Relaxed surfaces of Co3Ni2Pt4 (C2/m)

Miller indices refer to the conventional cell with roughly a = 4.6 Å, b = 8.0 Å, c = 6.4 Å, beta = 89.3°. A slab's termination, or an adsorbate's site, needn't be the most stable one. Unless it was free, the lattice is the bulk crystal's, which may come from another functional.

A (001) slab (6 Co, 4 Ni and 8 Pt atoms, net moment 18.4 μB), relaxed in r2SCAN:
18
Lattice="4.5705 0 0 2.2853 3.9672 0 0 0 24.8871" pbc="T T F"
Pt 3.818 1.326 7.123
Pt 1.533 2.641 7.123
Ni 1.527 0 7.166
Co 0.007 0 9.189
Co 2.287 1.237 9.193
Co 4.572 2.73 9.193
Ni 3.039 0 11.285
Pt 0.76 1.314 11.271
Pt 3.045 2.653 11.271
Ni 1.467 0 13.602
Pt 3.746 1.314 13.616
Pt 6.031 2.653 13.616
Co 4.499 0 15.698
Co 2.219 1.237 15.694
Co 4.504 2.73 15.694
Ni 2.978 0 17.721
Pt 5.258 1.326 17.765
Pt 2.973 2.641 17.765

A (001) slab with O added as an adsorbate (18 Co, 12 Ni, 1 O and 24 Pt atoms, net moment 55 μB), relaxed in r2SCAN with the first 27 atoms held:
55
Lattice="6.8558 3.9672 0 -6.8558 3.9672 0 0 0 24.8871" pbc="T T F"
Pt -0.752 1.326 5.873
Pt -3.038 2.641 5.873
Pt 1.533 2.641 5.873
Ni -5.328 3.967 5.916
Ni -0.758 3.967 5.916
Ni 3.813 3.967 5.916
Pt -3.038 5.293 5.873
Pt 1.533 5.293 5.873
Pt -0.752 6.609 5.873
Co -4.569 2.73 7.943
Co 0.001 2.73 7.943
Co 4.572 2.73 7.943
Co -6.849 3.967 7.939
Co -2.278 3.967 7.939
Co 2.292 3.967 7.939
Co -4.569 5.204 7.943
Co 0.001 5.204 7.943
Co 4.572 5.204 7.943
Pt 0.76 1.314 10.021
Pt -1.526 2.653 10.021
Pt 3.045 2.653 10.021
Ni -3.817 3.967 10.035
Ni 0.754 3.967 10.035
Ni 5.324 3.967 10.035
Pt -1.526 5.281 10.021
Pt 3.045 5.281 10.021
Pt 0.76 6.62 10.021
Ni -5.386 3.967 12.342
Pt -0.82 1.316 12.366
Pt -3.103 2.653 12.372
Pt 1.461 2.652 12.363
Ni -0.818 3.967 12.378
Ni 3.754 3.967 12.352
Pt -3.103 5.282 12.372
Pt 1.461 5.282 12.363
Pt -0.82 6.619 12.366
Co -4.642 2.74 14.431
Co 4.532 2.713 14.445
Co 2.184 3.967 14.436
Co -4.642 5.195 14.431
Co 4.532 5.221 14.445
Co -0.075 2.721 14.466
Co -2.352 3.967 14.486
Co 6.786 3.967 14.451
Co -0.075 5.213 14.466
Pt 0.704 1.316 16.509
Pt 2.974 2.647 16.46
Ni -3.909 3.967 16.474
Ni 5.262 3.967 16.46
Pt 2.974 5.288 16.46
Pt 0.704 6.619 16.509
Pt -1.64 2.577 16.624
Ni 0.778 3.967 16.551
Pt -1.64 5.357 16.625
O -0.625 3.966 17.744

A (001) slab with O added as an adsorbate (18 Co, 12 Ni, 1 O and 24 Pt atoms, net moment 55.3 μB), relaxed in r2SCAN with the first 27 atoms held:
55
Lattice="6.8558 3.9672 0 -6.8558 3.9672 0 0 0 24.8871" pbc="T T F"
Pt -0.752 1.326 5.873
Pt -3.038 2.641 5.873
Pt 1.533 2.641 5.873
Ni -5.328 3.967 5.916
Ni -0.758 3.967 5.916
Ni 3.813 3.967 5.916
Pt -3.038 5.293 5.873
Pt 1.533 5.293 5.873
Pt -0.752 6.609 5.873
Co -4.569 2.73 7.943
Co 0.001 2.73 7.943
Co 4.572 2.73 7.943
Co -6.849 3.967 7.939
Co -2.278 3.967 7.939
Co 2.292 3.967 7.939
Co -4.569 5.204 7.943
Co 0.001 5.204 7.943
Co 4.572 5.204 7.943
Pt 0.76 1.314 10.021
Pt -1.526 2.653 10.021
Pt 3.045 2.653 10.021
Ni -3.817 3.967 10.035
Ni 0.754 3.967 10.035
Ni 5.324 3.967 10.035
Pt -1.526 5.281 10.021
Pt 3.045 5.281 10.021
Pt 0.76 6.62 10.021
Ni 3.754 3.97 12.344
Pt -0.821 1.315 12.391
Pt 1.465 2.649 12.387
Pt -3.106 2.651 12.374
Ni -5.389 3.965 12.355
Ni -0.816 3.966 12.352
Pt -3.109 5.28 12.354
Pt 1.459 5.277 12.36
Pt -0.823 6.622 12.352
Co 4.507 2.736 14.41
Co -0.076 2.76 14.441
Co -4.613 5.143 14.446
Co -2.399 3.976 14.454
Co 2.232 4.026 14.459
Co 4.468 5.199 14.464
Co -0.033 5.253 14.453
Co 2.206 6.651 14.45
Co -0.063 7.883 14.469
Pt 0.693 1.344 16.482
Pt 2.982 2.645 16.455
Pt -1.583 2.657 16.5
Ni 0.685 3.951 16.467
Ni 5.269 3.967 16.459
Pt -1.593 5.306 16.464
Ni -3.829 4.051 16.556
Pt 3.011 5.226 16.638
Pt 0.628 6.602 16.64
O -4.514 2.839 17.764
